Relaxed crystal structures

Sc2NbCo2 (Immm), relaxed in r2SCAN:
{"group": "Immm", "cell": {"a": 3.828, "b": 5.221, "c": 8.44}, "sites": [["Sc", "4i", 0, 0, 0.294], ["Nb", "2b", 0, 0.5, 0.5], ["Co", "4g", 0, 0.2852, 0]]}

Zr2MoCo2 (Immm), relaxed in r2SCAN:
{"group": "Immm", "cell": {"a": 3.794, "b": 5.242, "c": 8.241}, "sites": [["Zr", "4i", 0, 0, 0.3005], ["Mo", "2b", 0, 0.5, 0.5], ["Co", "4g", 0, 0.2652, 0]]}

Ce2NbCo2 (Immm), relaxed in revTPSS:
{"group": "Immm", "cell": {"a": 3.366, "b": 6.089, "c": 9.135}, "sites": [["Ce", "4i", 0, 0, 0.3035], ["Nb", "2b", 0, 0.5, 0.5], ["Co", "4g", 0, 0.2923, 0]]}

Lu2MoCo2 (Immm), relaxed in r2SCAN:
{"group": "Immm", "cell": {"a": 3.884, "b": 5.182, "c": 8.804}, "sites": [["Lu", "4i", 0, 0, 0.2959], ["Mo", "2b", 0, 0.5, 0.5], ["Co", "4g", 0, 0.2743, 0]]}

Zr2VCo2 (Immm), relaxed in revTPSS:
{"group": "Immm", "cell": {"a": 3.68, "b": 5.173, "c": 8.144}, "sites": [["Zr", "4i", 0, 0, 0.2987], ["V", "2b", 0, 0.5, 0.5], ["Co", "4g", 0, 0.2608, 0]]}
